Relaxed structures: P63mc AlN(11-20) on Pnma Sr2Sn(100)

2 cells of AlN(11-20) on 1 of Sr2Sn(100), with [1-100] along [010]; the film is strained by +1.4% and −0.4% in the plane and −0.1% along its normal. The learned potential PET-MAD placed the film on the substrate, for up to three pairs of terminations. DFT then relaxed up to 6 Å on each side of the interface, with the rest of the substrate held and the rest of the film rigid, and the same atoms of each slab alone.

The strained slab of P63mc AlN(11-20) alone (48 Al and 48 N atoms), relaxed in r2SCAN+rVV10:
96
Lattice="5.3505 0 0 0 10.0776 0 0 0 30.24" pbc="T T F"
N 2.369 0.813 6.619
N 0.592 3.332 6.62
N 2.369 5.852 6.619
N 0.592 8.371 6.62
Al 0.749 1.563 6.788
Al 2.211 4.083 6.788
Al 0.749 6.602 6.788
Al 2.212 9.122 6.788
N 5.049 0.844 8.14
Al 3.276 1.456 8.099
N 3.262 3.364 8.14
Al 5.035 3.975 8.1
N 5.049 5.883 8.14
Al 3.276 6.495 8.099
N 3.262 8.403 8.14
Al 5.035 9.014 8.1
N 2.382 0.859 9.694
Al 0.593 1.467 9.709
N 0.578 3.379 9.694
Al 2.368 3.986 9.709
N 2.382 5.898 9.694
Al 0.593 6.505 9.709
N 0.578 8.418 9.694
Al 2.368 9.025 9.709
N 5.049 0.855 11.248
Al 3.264 1.466 11.243
N 3.262 3.375 11.248
Al 5.047 3.986 11.244
N 5.049 5.894 11.248
Al 3.264 6.505 11.243
N 3.262 8.414 11.248
Al 5.047 9.025 11.244
N 2.374 0.857 12.795
Al 0.588 1.467 12.795
N 0.586 3.376 12.796
Al 2.372 3.987 12.796
N 2.374 5.896 12.795
Al 0.588 6.506 12.795
N 0.586 8.415 12.796
Al 2.372 9.025 12.796
N 5.049 0.857 14.344
Al 3.263 1.467 14.345
N 3.261 3.376 14.346
Al 5.047 3.987 14.345
N 5.049 5.896 14.344
Al 3.263 6.506 14.345
N 3.261 8.415 14.346
Al 5.047 9.025 14.345
N 2.374 0.857 15.894
Al 0.588 1.467 15.894
N 0.586 3.376 15.895
Al 2.372 3.987 15.895
N 2.374 5.896 15.894
Al 0.588 6.506 15.894
N 0.586 8.415 15.895
Al 2.372 9.025 15.895
N 5.049 0.857 17.444
Al 3.263 1.467 17.444
N 3.261 3.376 17.445
Al 5.047 3.987 17.445
N 5.049 5.896 17.444
Al 3.263 6.506 17.444
N 3.261 8.415 17.445
Al 5.047 9.025 17.445
N 2.372 0.855 18.989
Al 0.59 1.468 18.988
N 0.586 3.375 18.991
Al 2.369 3.987 18.988
N 2.372 5.894 18.989
Al 0.59 6.506 18.988
N 0.586 8.414 18.991
Al 2.369 9.026 18.988
N 5.057 0.86 20.539
Al 3.267 1.468 20.519
N 3.251 3.379 20.54
Al 5.041 3.987 20.52
N 5.057 5.899 20.539
Al 3.267 6.507 20.519
N 3.251 8.418 20.54
Al 5.041 9.026 20.52
N 2.372 0.847 22.093
Al 0.6 1.458 22.131
N 0.586 3.366 22.095
Al 2.357 3.978 22.131
N 2.372 5.886 22.093
Al 0.6 6.497 22.131
N 0.586 8.405 22.095
Al 2.357 9.017 22.131
Al 3.425 1.565 23.436
Al 4.88 4.085 23.435
Al 3.425 6.603 23.436
Al 4.88 9.123 23.435
N 5.04 0.81 23.603
N 3.265 3.33 23.603
N 5.04 5.849 23.603
N 3.265 8.369 23.603
